Relaxed structures: Fm-3m NaCl(110) on Pnma SrTa2O6(001)

4 cells of NaCl(110) on 1 of SrTa2O6(001), with [1-10] along [010]; the film is strained by −0.9% and −2.9% in the plane and +1.9% along its normal. The learned potential PET-MAD placed the film on the substrate, for up to three pairs of terminations. DFT then relaxed up to 6 Å on each side of the interface, with the rest of the substrate held and the rest of the film rigid, and the same atoms of each slab alone.

The interface (40 Cl, 40 Na, 84 O, 14 Sr and 28 Ta atoms), relaxed in r2SCAN+rVV10:
206
Lattice="7.6219 0 0 0 11.0044 0 0 0 53.76" pbc="T T F"
O 3.934 0.218 7.348
O 7.494 0.217 7.348
O 1.905 9.257 7.659
O 3.982 3.354 7.797
O 7.449 3.351 7.794
O 5.716 9.223 8.184
Ta 0.06 9.558 8.318
Ta 3.753 9.558 8.318
Sr 1.907 5.902 8.502
Ta 3.825 1.732 8.575
Ta 7.607 1.731 8.575
O 1.904 1.527 8.683
Sr 5.717 4.84 8.783
O 5.715 1.452 9.144
O 0.263 7.701 9.137
O 3.546 7.703 9.137
O 0.224 10.488 9.86
O 3.588 10.488 9.86
O 0.261 5.182 10.045
O 3.55 5.183 10.046
O 0.241 2.304 10.542
O 3.566 2.304 10.542
O 5.716 6.854 10.492
Ta 3.864 7.095 11.028
Ta 7.575 7.096 11.028
O 5.717 3.938 11.141
Sr 5.716 10.75 11.111
O 1.906 7.097 11.316
Sr 1.905 0.522 11.43
Ta 0.034 3.92 11.504
Ta 3.782 3.919 11.503
O 1.906 4.041 12.074
O 4.197 8.655 12.063
O 7.237 8.655 12.062
O 4.046 5.788 12.491
O 7.387 5.788 12.49
O 4.075 0.266 12.863
O 7.357 0.266 12.863
O 4.194 3.161 13.306
O 7.239 3.161 13.306
O 1.905 9.575 13.298
O 1.905 1.617 13.905
Sr 1.905 5.937 13.873
Ta 0.03 9.436 13.875
Ta 3.781 9.436 13.875
Ta 3.841 1.568 14.3
Ta 7.592 1.568 14.3
Sr 5.716 5.067 14.302
O 5.716 9.388 14.27
O 5.716 1.429 14.877
O 0.383 7.843 14.869
O 3.428 7.843 14.869
O 0.264 10.739 15.312
O 3.547 10.739 15.312
O 0.264 5.237 15.668
O 3.547 5.237 15.668
O 0.383 2.341 16.11
O 3.428 2.341 16.11
O 5.716 6.931 16.102
O 5.716 3.886 16.709
Ta 3.841 7.07 16.679
Ta 7.592 7.07 16.679
Sr 5.716 10.569 16.677
Sr 1.905 0.435 17.106
Ta 0.03 3.934 17.104
Ta 3.781 3.934 17.104
O 1.905 7.119 17.074
O 1.905 4.073 17.681
O 4.194 8.664 17.673
O 7.239 8.664 17.673
O 4.075 5.768 18.116
O 7.357 5.768 18.116
O 4.075 0.266 18.472
O 7.357 0.266 18.472
O 4.194 3.161 18.914
O 7.239 3.161 18.914
O 1.905 9.575 18.906
O 1.905 1.617 19.513
Sr 1.905 5.937 19.481
Ta 0.03 9.436 19.483
Ta 3.781 9.436 19.483
Ta 3.841 1.568 19.908
Ta 7.592 1.568 19.908
Sr 5.716 5.067 19.91
O 5.716 9.388 19.878
O 5.716 1.429 20.485
O 0.383 7.843 20.477
O 3.428 7.843 20.477
O 0.264 10.739 20.92
O 3.547 10.739 20.92
O 0.262 5.223 21.3
O 3.549 5.223 21.3
O 0.374 2.354 21.721
O 3.436 2.354 21.721
O 5.717 6.9 21.715
O 5.716 3.86 22.338
Ta 3.832 7.038 22.254
Ta 7.604 7.038 22.255
Sr 5.716 10.551 22.269
Sr 1.906 0.472 22.675
O 1.906 7.098 22.704
Ta 0.006 3.912 22.782
Ta 3.803 3.912 22.782
O 4.203 8.658 23.206
O 7.23 8.658 23.206
O 1.905 4.085 23.309
O 4.087 5.767 23.75
O 7.346 5.767 23.75
O 4.066 0.32 24.037
O 7.368 0.32 24.037
O 1.905 9.628 24.444
O 4.115 3.073 24.549
O 7.318 3.073 24.549
Sr 1.905 5.998 25.036
Ta 0.066 9.346 25.062
Ta 3.745 9.346 25.062
O 1.906 1.608 25.437
Sr 5.716 6.652 25.446
O 5.716 9.25 25.36
Ta 3.869 1.444 25.513
Ta 7.564 1.444 25.513
O 0.315 7.701 25.799
O 3.496 7.701 25.799
O 5.717 1.358 26.144
O 0.221 10.64 26.514
O 3.59 10.64 26.514
Na 5.716 10.364 27.587
Cl 0.136 2.701 27.867
Cl 3.676 2.7 27.869
Na 1.906 9.869 27.974
Cl 5.717 6.896 28.347
Cl 1.906 7.049 28.466
Na 5.717 4.292 28.719
Na 1.906 4.492 28.818
Cl 3.825 10.16 30.172
Cl 7.609 10.16 30.172
Na 3.833 7.353 30.288
Na 7.601 7.353 30.288
Na 0.023 1.806 30.476
Na 3.789 1.806 30.477
Cl 3.834 4.553 30.679
Cl 7.6 4.553 30.679
Na 1.906 10.072 32.295
Na 5.717 10.081 32.298
Cl 1.906 1.818 32.413
Cl 5.717 1.817 32.397
Cl 1.906 7.382 32.406
Cl 5.717 7.387 32.394
Na 1.906 4.645 32.525
Na 5.717 4.64 32.541
Na 0 1.855 34.431
Na 3.811 1.855 34.431
Cl 0 4.606 34.431
Cl 3.811 4.606 34.431
Na 0 7.357 34.431
Na 3.811 7.357 34.431
Cl 0 10.108 34.431
Cl 3.811 10.108 34.431
Cl 1.906 1.855 36.432
Cl 5.717 1.855 36.432
Na 1.906 4.606 36.432
Na 5.717 4.606 36.432
Cl 1.906 7.357 36.432
Cl 5.717 7.357 36.432
Na 1.906 10.108 36.432
Na 5.717 10.108 36.432
Na 0 1.855 38.433
Na 3.811 1.855 38.433
Cl 0 4.606 38.433
Cl 3.811 4.606 38.433
Na 0 7.357 38.433
Na 3.811 7.357 38.433
Cl 0 10.108 38.433
Cl 3.811 10.108 38.433
Cl 1.906 1.855 40.434
Cl 5.717 1.855 40.434
Na 1.906 4.606 40.434
Na 5.717 4.606 40.434
Cl 1.906 7.357 40.434
Cl 5.717 7.357 40.434
Na 1.906 10.108 40.434
Na 5.717 10.108 40.434
Na 3.808 1.855 42.404
Na 7.618 1.855 42.404
Na 3.808 7.357 42.404
Na 7.618 7.357 42.404
Cl 0.002 4.605 42.454
Cl 3.813 4.605 42.454
Cl 0.002 10.107 42.454
Cl 3.813 10.107 42.454
Cl 1.904 1.854 44.406
Cl 5.715 1.854 44.406
Cl 1.904 7.356 44.406
Cl 5.715 7.356 44.406
Na 1.912 4.607 44.502
Na 5.723 4.607 44.502
Na 1.912 10.109 44.502
Na 5.723 10.109 44.502
Na 3.805 1.856 46.269
Na 7.616 1.856 46.269
Na 3.805 7.358 46.269
Na 7.616 7.358 46.269
Cl 0.005 4.604 46.472
Cl 3.816 4.604 46.472
Cl 0.005 10.106 46.472
Cl 3.816 10.106 46.472

The strained slab of Fm-3m NaCl(110) alone (40 Cl and 40 Na atoms), relaxed in r2SCAN+rVV10:
80
Lattice="7.6219 0 0 0 11.0044 0 0 0 32" pbc="T T F"
Cl 1.909 1.847 6.963
Cl 5.721 1.842 6.963
Cl 5.721 7.343 6.961
Cl 1.908 7.35 6.961
Na 1.901 4.602 7.16
Na 5.714 4.594 7.161
Na 1.902 10.106 7.159
Na 5.714 10.096 7.162
Na 0.002 1.846 8.928
Na 3.813 1.848 8.922
Na 0.004 7.348 8.924
Na 3.813 7.351 8.923
Cl 3.808 4.598 9.027
Cl 7.62 4.597 9.027
Cl 0 10.098 9.027
Cl 3.81 10.1 9.026
Cl 1.906 1.847 10.982
Cl 5.718 1.847 10.981
Na 1.903 4.603 11.031
Na 5.714 4.6 11.026
Cl 5.717 7.35 10.98
Cl 1.906 7.351 10.982
Na 1.905 10.104 11.029
Na 5.716 10.101 11.028
Na 0.001 1.85 12.998
Na 3.812 1.85 12.998
Cl 0.001 4.601 12.998
Cl 3.812 4.601 12.998
Na 0.001 7.352 12.998
Na 3.812 7.352 12.998
Cl 0.001 10.103 12.998
Cl 3.812 10.103 12.998
Cl 1.906 1.85 14.998
Cl 5.717 1.85 14.998
Na 1.906 4.601 14.998
Na 5.717 4.601 14.998
Cl 1.906 7.352 14.998
Cl 5.717 7.352 14.998
Na 1.906 10.103 14.998
Na 5.717 10.103 14.998
Na 0.001 1.85 17
Na 3.812 1.85 17
Cl 0.001 4.601 17
Cl 3.812 4.601 17
Na 0.001 7.352 17
Na 3.812 7.352 17
Cl 0.001 10.103 17
Cl 3.812 10.103 17
Cl 1.906 1.85 19.001
Cl 5.717 1.85 19.001
Na 1.906 4.601 19.001
Na 5.717 4.601 19.001
Cl 1.906 7.352 19.001
Cl 5.717 7.352 19.001
Na 1.906 10.103 19.001
Na 5.717 10.103 19.001
Na 3.808 1.85 20.97
Na 7.619 1.85 20.97
Cl 0.002 4.6 21.021
Cl 3.813 4.6 21.021
Na 3.808 7.352 20.97
Na 7.619 7.352 20.97
Cl 0.002 10.102 21.021
Cl 3.813 10.102 21.021
Cl 1.904 1.849 22.972
Cl 5.715 1.849 22.972
Cl 1.904 7.351 22.972
Cl 5.715 7.351 22.972
Na 1.913 4.601 23.068
Na 5.724 4.601 23.068
Na 1.913 10.104 23.068
Na 5.724 10.104 23.068
Na 3.806 1.85 24.835
Na 7.617 1.85 24.835
Na 3.806 7.353 24.835
Na 7.617 7.353 24.835
Cl 0.006 4.598 25.039
Cl 3.817 4.598 25.039
Cl 0.006 10.101 25.039
Cl 3.817 10.101 25.039
